Relaxed crystal structures

TiIr (Cmcm), relaxed in r2SCAN:
{"group": "Cmcm", "cell": {"a": 3.008, "b": 18.898, "c": 4.302}, "sites": [["Ti", "4c", 0, 0.0596, 0.25], ["Ti", "4c", 0, 0.8028, 0.25], ["Ir", "4c", 0, 0.4428, 0.25], ["Ir", "4c", 0, 0.6687, 0.25]]}

ZrIr (Pnma), relaxed in PBEsol:
{"group": "Pnma", "cell": {"a": 6.044, "b": 4.431, "c": 5.356}, "sites": [["Zr", "4c", 0.1729, 0.25, 0.1397], ["Ir", "4c", 0.0464, 0.25, 0.6685]]}

ZrIr (P21/m), relaxed in r2SCAN:
{"group": "P2_1/m", "cell": {"a": 3.147, "b": 4.52, "c": 5.218, "beta": 102.51}, "sites": [["Zr", "2e", 0.3912, 0.25, 0.2183], ["Ir", "2e", 0.0708, 0.25, 0.6873]]}

ZrIr (Pmma), relaxed in r2SCAN:
{"group": "Pmma", "cell": {"a": 4.354, "b": 3.369, "c": 15.006}, "sites": [["Zr", "2e", 0.25, 0, 0.0809], ["Zr", "2e", 0.25, 0, 0.7412], ["Zr", "2f", 0.25, 0.5, 0.4047], ["Ir", "2f", 0.25, 0.5, 0.9256], ["Ir", "2f", 0.25, 0.5, 0.2215], ["Ir", "2e", 0.25, 0, 0.5635]]}
